Relaxed point defects in MnZnSnO4 (P4122)

Each is one defect in a periodic cell, named by the atoms that it adds and removes. Nearby atoms may have rearranged, and its site needn't be the most stable one. Unless it was free, the lattice is the bulk crystal's, which may come from another functional.

One Mn vacancy (Mn15O64Sn16Zn16, net moment 3 μB), relaxed in r2SCAN+U:
111
Lattice="6.2229 6.2229 -8.7004 6.2229 -6.2229 -8.7004 -6.2229 -6.2229 -8.7004" pbc="T T T"
Mn 4.779 -6.216 -23.929
O 6.021 -4.737 -23.743
Zn 7.77 -4.654 -22.818
O 4.606 -6.263 -21.917
Sn 3.112 -7.699 -21.731
Zn 4.647 -4.605 -20.703
O 2.988 -7.828 -19.679
O 6.278 -4.598 -19.578
O 9.209 -1.631 -19.641
O 2.994 -4.558 -19.488
Sn 7.687 -3.111 -19.549
O 6.269 -1.634 -19.541
Zn 4.609 -1.554 -18.446
Zn 10.869 -1.557 -18.398
O 1.714 -9.387 -17.498
O 1.626 -3.253 -17.501
O 7.849 -3.237 -17.473
O 4.59 -6.162 -17.399
O 1.641 -6.148 -17.395
Mn 0 -4.823 -17.384
Mn 6.223 -4.822 -17.384
Sn 3.121 -4.746 -17.406
O 4.597 -3.237 -17.295
O 10.777 -0.015 -17.145
Zn 1.576 -1.556 -16.37
Zn 1.611 -7.823 -16.31
Zn 7.837 -1.555 -16.322
Sn -1.442 -9.363 -15.255
O 3.256 -4.594 -15.328
O -0.045 -7.888 -15.204
Mn -1.408 -6.241 -15.207
Mn 4.807 -6.234 -15.216
O -0.055 -4.604 -15.195
O 6.167 -4.598 -15.19
Sn -1.442 -3.116 -15.207
Sn 4.759 -3.111 -15.219
O -0.047 -1.625 -15.226
O 6.176 -1.635 -15.227
Mn 4.796 -0.002 -15.223
O 3.248 -7.853 -15.098
O 3.237 -1.631 -15.127
O 9.563 -1.525 -15.124
Zn 1.62 -4.638 -14.123
Zn 7.799 -4.605 -14.064
Zn 7.816 1.606 -14.134
O -1.639 -9.178 -13.142
O -1.623 -2.962 -13.142
O 4.604 -2.986 -13.144
Sn -3.113 -7.699 -13.037
Sn 3.104 -7.707 -13.024
Mn -0.007 -7.632 -13.028
O -1.651 -6.279 -13.026
O 1.634 -6.294 -13.032
O 4.582 -6.303 -13.041
Sn 3.119 -1.484 -13.043
Mn 0.027 -1.43 -13.045
Mn 6.23 -1.41 -13.039
O 1.642 -0.08 -13.026
O 4.589 -0.071 -13.036
O 7.873 -0.057 -13.041
O 1.619 -9.208 -12.923
O 1.644 -2.994 -12.934
O 7.861 -2.955 -12.926
Zn 4.676 -4.654 -11.949
Zn -1.593 -4.617 -11.933
Zn 4.603 1.585 -11.944
O 6.425 -4.737 -11.025
O 2.975 -1.63 -10.969
O -3.34 -7.747 -10.943
O 0.082 -4.594 -10.878
Sn 1.488 -3.12 -10.856
O 6.268 -1.665 -10.863
O 0.056 -1.645 -10.871
Mn 1.416 -0.011 -10.851
Mn 7.631 -0.018 -10.86
O 6.278 1.619 -10.872
Sn 7.665 3.107 -10.861
Mn 1.427 -6.225 -10.845
O -3.224 -4.571 -10.765
O 3.032 -4.605 -10.757
Sn 7.665 -3.141 -10.812
O 6.27 4.598 -10.841
O 2.967 1.629 -10.739
Zn -1.605 -1.627 -9.763
Zn 4.612 -1.6 -9.757
O -4.554 -6.238 -8.922
O 1.624 -3.261 -8.796
O -1.662 -6.127 -8.677
O 1.662 -6.127 -8.69
Mn 0 -4.803 -8.683
Sn -3.191 -4.735 -8.678
Sn 3.191 -4.735 -8.689
O 1.633 0.06 -8.669
O 4.582 0.074 -8.672
Sn 3.102 1.476 -8.661
O -1.624 -3.261 -8.571
O 4.509 -3.164 -8.569
O 4.597 2.97 -8.567
Zn 1.605 -1.627 -7.604
O -3.032 -4.605 -6.61
O 3.224 -4.572 -6.602
O 3.229 1.664 -6.58
O -0.082 -4.594 -6.489
Sn -1.488 -3.12 -6.511
O -0.056 -1.645 -6.496
O 3.235 -1.605 -6.388
O -1.644 -2.994 -4.433
Mn -0.027 -1.43 -4.322
O 1.622 -2.962 -4.225
O 1.617 -0.04 -4.151
Mn 1.444 0.007 -2.138
